Relaxed structures from a DFT study of these cases:
- bis(ethylcyclopentadienyl)ruthenium adsorbed on a full inhibitor layer of acetic acid (bound by AcOH + OH* → C2H3O2* + H2O; 5.6 per nm²) on Cu2O(100) with 5.6 bridging OH per nm² (a model of copper's native oxide)
- the reaction Ru(EtCp)2 → C14H17Ru* + H* (by C-H scission; Ru(EtCp)2 = bis(ethylcyclopentadienyl)ruthenium) at a full inhibitor layer of acetic acid (bound by AcOH + OH* → C2H3O2* + H2O; 5.6 per nm²) on Cu2O(100) with 5.6 bridging OH per nm² (a model of copper's native oxide)
- the reaction [C2H3O2]* + Ru(EtCp)2 → EtCp* + [C2H3O2]Ru(EtCp)* (Ru(EtCp)2 = bis(ethylcyclopentadienyl)ruthenium) at a full inhibitor layer of acetic acid (bound by AcOH + OH* → C2H3O2* + H2O; 5.6 per nm²) on Cu2O(100) with 5.6 bridging OH per nm² (a model of copper's native oxide)
- bis(ethylcyclopentadienyl)ruthenium adsorbed on a full inhibitor layer of acetic acid (bound by AcOH + OH* → C2H3O2* + H2O; 5.6 per nm²), less one molecule per cell, on Cu2O(100) with 5.6 bridging OH per nm² (a model of copper's native oxide)
- the reaction Ru(EtCp)2 → C14H17Ru* + H* (by C-H scission, and then H2O leaves to the gas; Ru(EtCp)2 = bis(ethylcyclopentadienyl)ruthenium) at a full inhibitor layer of acetic acid (bound by AcOH + OH* → C2H3O2* + H2O; 5.6 per nm²), less one molecule per cell, on Cu2O(100) with 5.6 bridging OH per nm² (a model of copper's native oxide)
- the reaction [C2H3O2]* + Ru(EtCp)2 → EtCp* + [C2H3O2]Ru(EtCp)* (Ru(EtCp)2 = bis(ethylcyclopentadienyl)ruthenium) at a full inhibitor layer of acetic acid (bound by AcOH + OH* → C2H3O2* + H2O; 5.6 per nm²), less one molecule per cell, on Cu2O(100) with 5.6 bridging OH per nm² (a model of copper's native oxide)

They can include metastable forms and reference structures, such as a clean host or a free molecule. Learned potentials proposed many of the starting structures, and made any amorphous part.

A slab (C28Cu64H46O46Ru), relaxed in r2SCAN+rVV10 with the first 56 atoms held:
185
Lattice="11.9648 0 0 0 11.9648 0 0 0 30" pbc="T T F"
H 2.984 0.804 6.008
H 8.967 0.816 6.012
H 5.975 3.802 6.002
H 11.955 3.81 6.005
H 2.991 6.791 6.003
H 8.97 6.787 6
H 5.982 9.79 6.003
H 11.963 9.783 6.015
O 5.976 2.989 6.521
O 11.957 2.994 6.521
O 2.989 5.976 6.522
O 8.971 5.975 6.521
O 5.98 8.975 6.521
O 11.962 8.967 6.53
O 2.984 11.954 6.526
O 8.966 11.963 6.525
Cu 1.565 0.014 7.71
Cu 4.402 0.014 7.711
Cu 7.549 0.019 7.712
Cu 10.384 0.017 7.71
Cu 1.411 3.013 7.706
Cu 4.558 3.011 7.706
Cu 7.394 3.013 7.707
Cu 10.54 3.014 7.707
Cu 1.57 6.001 7.707
Cu 4.406 5.999 7.709
Cu 7.552 5.999 7.706
Cu 10.388 6.001 7.708
Cu 1.416 8.988 7.714
Cu 4.563 8.997 7.707
Cu 7.397 8.995 7.708
Cu 10.542 8.988 7.713
O 5.975 0.001 8.656
O 2.984 2.989 8.651
O 8.967 2.991 8.653
O 5.98 5.982 8.652
O 11.962 5.983 8.652
O 2.992 8.972 8.655
O 8.968 8.971 8.656
O 11.957 11.963 8.655
Cu 2.983 1.487 9.713
Cu 5.978 1.505 9.71
Cu 8.969 1.488 9.714
Cu 11.959 1.503 9.708
Cu 2.985 4.491 9.708
Cu 5.98 4.481 9.716
Cu 8.97 4.493 9.71
Cu 11.96 4.482 9.714
Cu 2.989 7.469 9.715
Cu 5.978 7.486 9.708
Cu 8.969 7.469 9.718
Cu 11.961 7.485 9.71
Cu 2.986 10.476 9.71
Cu 5.977 10.463 9.717
Cu 8.969 10.476 9.71
Cu 11.958 10.46 9.715
O 0.001 2.993 10.778
O 5.941 2.986 10.793
O 3.044 5.977 10.801
O 8.851 5.983 10.802
O 6.053 8.971 10.79
O 11.903 8.97 10.789
O 3.071 11.96 10.795
O 8.951 11.959 10.777
Cu 7.451 3.03 11.846
Cu 10.474 3.117 11.839
Cu 1.535 6.024 11.844
Cu 10.391 6.008 11.811
Cu 1.492 9.087 11.779
Cu 4.56 9.066 11.832
Cu 1.55 11.937 11.829
Cu 10.457 11.952 11.81
Cu 4.568 0.1 11.873
Cu 7.51 0.198 11.883
Cu 1.472 2.902 11.867
Cu 4.434 2.865 11.856
Cu 4.483 5.762 11.929
Cu 7.367 5.844 11.911
Cu 7.489 8.94 11.915
Cu 10.43 8.886 11.905
O 11.934 6.081 12.806
O 3.026 9.244 12.771
O 0.005 11.946 12.829
O 6.041 0.372 12.946
O 2.94 2.674 12.93
O 8.966 3.175 12.875
O 5.932 5.526 13.035
O 8.946 8.791 12.998
Cu 9.14 1.531 13.679
Cu 0.156 7.712 13.665
Cu 11.888 10.354 13.733
Cu 11.818 1.562 13.769
Cu 5.844 3.736 13.837
Cu 0.044 4.539 13.771
Cu 2.74 7.758 13.807
Cu 3.673 10.782 13.776
Cu 3.279 4.225 13.878
Cu 8.466 7.265 13.908
Cu 6.253 10.738 13.878
Cu 2.609 1.18 14.014
Cu 8.596 4.593 13.973
Cu 5.577 7.017 14.047
Cu 9.125 10.349 13.977
Cu 5.445 1.412 14.407
O 9.156 0.041 14.844
O 11.871 3.058 14.876
O 0.219 9.048 15.037
O 8.191 5.942 15.219
O 3.7 5.273 15.343
O 1.812 0.223 15.419
O 2.207 6.931 15.375
O 6.544 9.782 15.442
O 5.223 7.972 15.578
O 3.382 10.625 15.704
O 10.103 9.177 15.851
C 8.821 0.498 16.047
C 2.918 6.064 15.953
C 11.262 8.792 15.958
C 4.876 1.776 16.141
C 5.833 8.952 16.083
C 2.376 11.263 16.093
O 8.584 1.686 16.186
C 0.253 3.197 16.164
H 3.15 3.214 16.225
O 10.036 5.314 16.32
C 9.028 5.99 16.28
O 0.885 4.16 16.538
H 11.813 1.142 16.597
C 3.734 2.445 16.703
H 7.836 3.871 16.774
H 5.689 5.523 16.908
H 8.371 10.538 16.864
H 11.589 6.952 16.959
H 6.175 0.192 17.08
C 11.699 2.121 17.062
H 8.924 7.922 17.126
C 11.765 8.018 17.138
C 5.338 0.867 17.179
H 10.634 2.314 17.208
C 8.816 11.48 17.175
H 0.869 8.164 17.253
H 0.685 10.78 17.292
C 2.885 6.022 17.445
H 7.497 6.923 17.439
C 8.58 6.915 17.37
C 1.756 10.937 17.421
H 9.851 11.271 17.457
C 7.219 4.054 17.638
C 5.702 9.159 17.562
C 6.076 4.913 17.713
H 4.961 9.948 17.708
H 3.214 5.051 17.802
H 1.881 6.236 17.797
H 3.564 6.798 17.811
H 2.214 10.053 17.858
C 3.483 1.942 18.014
H 0.247 2.154 18.02
Ru 5.445 2.874 17.968
H 11.217 8.308 18.033
H 6.646 9.502 17.982
H 8.292 11.91 18.025
H 5.374 8.25 18.062
H 1.885 11.791 18.087
C 4.471 0.953 18.322
H 9.015 6.599 18.317
H 8.89 1.967 18.503
H 2.689 2.264 18.675
C 7.384 3.399 18.899
H 10.042 4.138 18.91
C 5.525 4.782 19.026
C 8.568 2.599 19.329
H 4.661 5.295 19.418
H 4.025 11.128 19.384
H 6.548 11.385 19.419
C 4.504 0.134 19.575
C 6.322 3.842 19.744
C 9.719 3.519 19.75
H 10.579 2.94 20.094
C 5.895 11.868 20.148
H 8.294 1.944 20.161
H 3.879 0.632 20.324
H 6.35 0.857 20.416
H 9.409 4.182 20.562
H 6.168 3.535 20.769
H 5.856 11.232 21.034

A slab (C28Cu64H48O47Ru), relaxed in r2SCAN+rVV10 with the first 56 atoms held:
188
Lattice="11.9648 0 0 0 11.9648 0 0 0 30" pbc="T T F"
H 2.984 0.804 6.008
H 8.967 0.816 6.012
H 5.975 3.802 6.002
H 11.955 3.81 6.005
H 2.991 6.791 6.003
H 8.97 6.787 6
H 5.982 9.79 6.003
H 11.963 9.783 6.015
O 5.976 2.989 6.521
O 11.957 2.994 6.521
O 2.989 5.976 6.522
O 8.971 5.975 6.521
O 5.98 8.975 6.521
O 11.962 8.967 6.53
O 2.984 11.954 6.526
O 8.966 11.963 6.525
Cu 1.565 0.014 7.71
Cu 4.402 0.014 7.711
Cu 7.549 0.019 7.712
Cu 10.384 0.017 7.71
Cu 1.411 3.013 7.706
Cu 4.558 3.011 7.706
Cu 7.394 3.013 7.707
Cu 10.54 3.014 7.707
Cu 1.57 6.001 7.707
Cu 4.406 5.999 7.709
Cu 7.552 5.999 7.706
Cu 10.388 6.001 7.708
Cu 1.416 8.988 7.714
Cu 4.563 8.997 7.707
Cu 7.397 8.995 7.708
Cu 10.542 8.988 7.713
O 5.975 0.001 8.656
O 2.984 2.989 8.651
O 8.967 2.991 8.653
O 5.98 5.982 8.652
O 11.962 5.983 8.652
O 2.992 8.972 8.655
O 8.968 8.971 8.656
O 11.957 11.963 8.655
Cu 2.983 1.487 9.713
Cu 5.978 1.505 9.71
Cu 8.969 1.488 9.714
Cu 11.959 1.503 9.708
Cu 2.985 4.491 9.708
Cu 5.98 4.481 9.716
Cu 8.97 4.493 9.71
Cu 11.96 4.482 9.714
Cu 2.989 7.469 9.715
Cu 5.978 7.486 9.708
Cu 8.969 7.469 9.718
Cu 11.961 7.485 9.71
Cu 2.986 10.476 9.71
Cu 5.977 10.463 9.717
Cu 8.969 10.476 9.71
Cu 11.958 10.46 9.715
O 3.049 0.007 10.789
O 5.83 2.984 10.795
O 11.929 2.992 10.772
O 3.217 5.979 10.8
O 8.846 5.981 10.809
O 5.927 8.964 10.787
O 11.941 8.971 10.796
O 9.115 11.953 10.769
Cu 4.637 0.197 11.714
Cu 7.42 2.984 11.729
Cu 7.638 0.157 11.832
Cu 10.416 3.045 11.809
Cu 1.687 6.035 11.806
Cu 10.437 6.048 11.756
Cu 7.462 9.014 11.768
Cu 1.489 9.207 11.833
Cu 4.404 9.21 11.767
Cu 10.575 0.015 11.875
Cu 1.589 0.075 11.911
Cu 1.403 3.027 11.898
Cu 4.325 2.962 11.907
Cu 10.428 8.997 11.863
Cu 4.628 5.613 11.953
Cu 7.459 5.67 12.029
O 6.119 0.565 12.744
O 0.083 6.199 12.666
O 8.89 3.053 12.825
O 2.987 9.56 12.84
O 8.888 8.997 12.887
O 0.081 0.071 12.971
O 2.83 3 13.027
O 6.016 5.215 13.149
Cu 11.931 4.637 13.636
Cu 0.125 7.779 13.645
Cu 9.142 1.453 13.693
Cu 9.251 4.637 13.75
Cu 9.08 7.358 13.725
Cu 3.667 11.259 13.688
Cu 5.916 6.901 13.809
Cu 11.804 10.399 13.784
Cu 11.778 1.677 13.859
Cu 3.04 4.668 13.874
Cu 5.017 1.534 14.035
Cu 9.107 10.514 13.953
Cu 2.455 1.512 14.103
Cu 2.611 8.33 14.12
Cu 6.307 11.288 14.057
Cu 5.592 3.815 14.436
O 5.878 8.624 14.4
O 11.687 3.235 14.893
O 9.265 0.114 15.02
O 9.619 6.05 14.967
O 11.931 9.059 15.093
O 7.67 3.779 15.44
O 3.469 5.697 15.387
O 1.728 0.479 15.512
C 5.909 9.172 15.543
H 8.192 2.967 15.63
O 3.246 10.802 15.553
O 9.792 9.089 15.742
O 6.33 10.358 15.663
C 4.902 2.556 15.786
O 2.293 7.559 15.754
C 10.956 8.745 15.928
C 2.261 11.412 16.033
C 0.18 3.624 16.085
C 2.839 6.489 16.144
O 0.729 4.706 16.193
C 9.213 5.92 16.238
H 7.142 6.272 16.175
H 8.11 7.754 16.186
C 9.193 0.523 16.268
H 6.49 1.011 16.291
H 2.984 3.604 16.31
H 7.158 3.861 16.27
C 5.53 1.448 16.525
O 8.932 1.692 16.535
C 3.691 2.82 16.536
C 8.024 6.756 16.609
H 5.293 7.418 16.594
H 11.685 6.944 16.783
C 5.362 8.491 16.751
H 4.353 8.891 16.884
H 0.214 1.675 16.951
O 9.774 5.172 17.01
C 11.395 7.946 17.114
C 11.896 2.693 17.224
H 8.899 10.587 17.205
H 0.57 10.9 17.223
C 1.655 10.905 17.31
H 10.535 11.191 17.259
C 9.489 11.49 17.341
H 10.827 2.715 17.44
H 2.017 9.904 17.53
C 4.687 1.016 17.599
C 3.558 1.894 17.606
C 2.77 6.213 17.617
H 0.318 8.397 17.555
H 5.95 8.726 17.637
H 7.908 6.813 17.689
H 3.184 5.236 17.846
H 10.591 7.865 17.842
H 1.729 6.26 17.93
H 6.801 11.137 17.895
Ru 5.336 3.059 17.982
H 7.893 4.642 18.028
H 4.352 10.945 18.003
H 0.488 3.029 18.096
H 1.919 11.582 18.125
H 5.521 5.983 18.173
H 3.321 6.988 18.157
H 2.742 1.856 18.314
H 9.31 11.934 18.316
C 4.843 11.793 18.495
C 7.016 4.366 18.593
C 5.782 5.081 18.702
C 6.278 11.411 18.81
H 8.514 1.922 18.864
H 6.806 0.279 19.27
H 4.287 0.016 19.42
C 6.979 3.25 19.479
H 6.316 10.558 19.492
C 4.963 4.396 19.648
H 9.648 3.969 19.687
C 8.163 2.389 19.786
H 3.97 4.682 19.962
C 5.699 3.261 20.116
C 9.304 3.21 20.393
H 7.871 1.595 20.477
H 10.153 2.568 20.639
H 5.356 2.539 20.844
H 8.984 3.716 21.306

A slab (C28Cu64H46O46Ru), relaxed in r2SCAN+rVV10 with the first 56 atoms held:
185
Lattice="11.9648 0 0 0 11.9648 0 0 0 30" pbc="T T F"
H 2.984 0.804 6.008
H 8.967 0.816 6.012
H 5.975 3.802 6.002
H 11.955 3.81 6.005
H 2.991 6.791 6.003
H 8.97 6.787 6
H 5.982 9.79 6.003
H 11.963 9.783 6.015
O 5.976 2.989 6.521
O 11.957 2.994 6.521
O 2.989 5.976 6.522
O 8.971 5.975 6.521
O 5.98 8.975 6.521
O 11.962 8.967 6.53
O 2.984 11.954 6.526
O 8.966 11.963 6.525
Cu 1.565 0.014 7.71
Cu 4.402 0.014 7.711
Cu 7.549 0.019 7.712
Cu 10.384 0.017 7.71
Cu 1.411 3.013 7.706
Cu 4.558 3.011 7.706
Cu 7.394 3.013 7.707
Cu 10.54 3.014 7.707
Cu 1.57 6.001 7.707
Cu 4.406 5.999 7.709
Cu 7.552 5.999 7.706
Cu 10.388 6.001 7.708
Cu 1.416 8.988 7.714
Cu 4.563 8.997 7.707
Cu 7.397 8.995 7.708
Cu 10.542 8.988 7.713
O 5.975 0.001 8.656
O 2.984 2.989 8.651
O 8.967 2.991 8.653
O 5.98 5.982 8.652
O 11.962 5.983 8.652
O 2.992 8.972 8.655
O 8.968 8.971 8.656
O 11.957 11.963 8.655
Cu 2.983 1.487 9.713
Cu 5.978 1.505 9.71
Cu 8.969 1.488 9.714
Cu 11.959 1.503 9.708
Cu 2.985 4.491 9.708
Cu 5.98 4.481 9.716
Cu 8.97 4.493 9.71
Cu 11.96 4.482 9.714
Cu 2.989 7.469 9.715
Cu 5.978 7.486 9.708
Cu 8.969 7.469 9.718
Cu 11.961 7.485 9.71
Cu 2.986 10.476 9.71
Cu 5.977 10.463 9.717
Cu 8.969 10.476 9.71
Cu 11.958 10.46 9.715
O 3.095 0.009 10.788
O 5.854 2.988 10.795
O 11.953 2.993 10.773
O 3.203 5.98 10.805
O 8.821 5.978 10.808
O 5.882 8.962 10.781
O 11.94 8.969 10.796
O 9.107 11.954 10.773
Cu 4.669 0.225 11.738
Cu 7.439 2.936 11.732
Cu 10.413 6.066 11.739
Cu 7.423 9.069 11.739
Cu 10.436 2.942 11.8
Cu 1.656 6.051 11.789
Cu 10.408 9.028 11.837
Cu 1.481 9.214 11.84
Cu 4.371 9.209 11.778
Cu 10.593 0 11.856
Cu 1.632 0.065 11.907
Cu 7.663 0.132 11.898
Cu 1.445 3.026 11.878
Cu 4.35 2.978 11.894
Cu 4.607 5.638 11.978
Cu 7.416 5.649 12.001
O 0.047 6.225 12.653
O 6.136 0.606 12.787
O 8.911 2.867 12.823
O 8.858 9.113 12.84
O 0.112 0.025 12.945
O 2.969 9.595 12.854
O 2.87 3.039 13.014
O 6 5.27 13.183
Cu 9.249 4.472 13.646
Cu 0.038 4.678 13.637
Cu 0.055 7.797 13.645
Cu 8.849 7.463 13.665
Cu 3.696 11.292 13.7
Cu 9.238 1.359 13.823
Cu 11.846 1.637 13.841
Cu 2.883 4.745 13.82
Cu 5.935 6.975 13.809
Cu 11.753 10.388 13.798
Cu 9.075 10.632 13.922
Cu 2.509 1.544 14.085
Cu 5.094 1.609 14.09
Cu 6.332 11.348 14.123
Cu 2.512 8.428 14.164
O 5.885 8.693 14.415
Cu 5.53 3.954 14.49
O 11.839 3.234 14.827
O 9.175 5.976 14.75
O 9.593 0.053 15.144
O 11.737 9.038 15.099
O 3.251 5.763 15.352
O 1.717 0.515 15.459
O 3.178 10.79 15.53
C 5.879 9.222 15.569
O 9.575 9.076 15.678
O 6.3 10.404 15.722
C 4.876 2.684 15.795
O 2.156 7.658 15.791
C 10.729 8.714 15.89
C 8.896 5.724 16.034
C 2.186 11.417 15.977
C 0.033 3.594 16.104
C 2.668 6.556 16.144
H 2.922 3.725 16.231
C 9.116 0.436 16.329
H 8.033 7.681 16.252
H 6.423 1.124 16.364
O 0.409 4.72 16.372
H 6.935 6.292 16.42
C 5.436 1.529 16.522
O 8.543 1.501 16.459
C 3.608 2.929 16.471
O 9.348 4.747 16.593
H 5.165 7.463 16.552
C 7.93 6.681 16.661
H 11.354 6.853 16.715
C 5.287 8.524 16.748
H 11.948 1.569 16.798
H 4.298 8.969 16.894
H 0.414 10.888 17.016
C 11.638 2.563 17.121
C 11.122 7.866 17.061
H 10.55 2.588 17.22
C 1.488 10.894 17.198
H 8.792 10.556 17.329
H 1.83 9.889 17.433
C 4.522 1.082 17.531
C 3.403 1.967 17.496
H 0.074 8.253 17.505
H 10.429 11.156 17.466
C 9.383 11.461 17.466
C 2.614 6.242 17.609
H 5.881 8.697 17.645
H 8.036 6.693 17.744
H 3.089 5.288 17.821
H 10.317 7.825 17.791
H 7.699 4.571 17.941
H 1.569 6.208 17.913
H 4.203 10.992 17.851
Ru 5.175 3.112 17.991
H 6.667 11.303 18.005
H 1.681 11.564 18.038
H 2.536 1.907 18.14
H 0.121 2.821 18.079
H 5.39 6.02 18.211
H 3.105 7.043 18.168
C 4.619 11.838 18.408
H 9.128 11.936 18.41
C 6.864 4.371 18.59
C 5.649 5.109 18.727
H 8.268 1.869 18.789
C 6.023 11.481 18.864
H 3.97 0.026 19.277
H 6.452 0.323 19.454
C 6.826 3.257 19.474
H 9.531 3.881 19.5
H 6.014 10.575 19.476
C 7.999 2.362 19.725
C 4.832 4.43 19.682
H 3.852 4.733 20.017
C 5.557 3.282 20.132
C 9.205 3.15 20.242
H 7.728 1.589 20.448
H 10.045 2.481 20.447
H 5.216 2.565 20.865
H 8.964 3.684 21.163
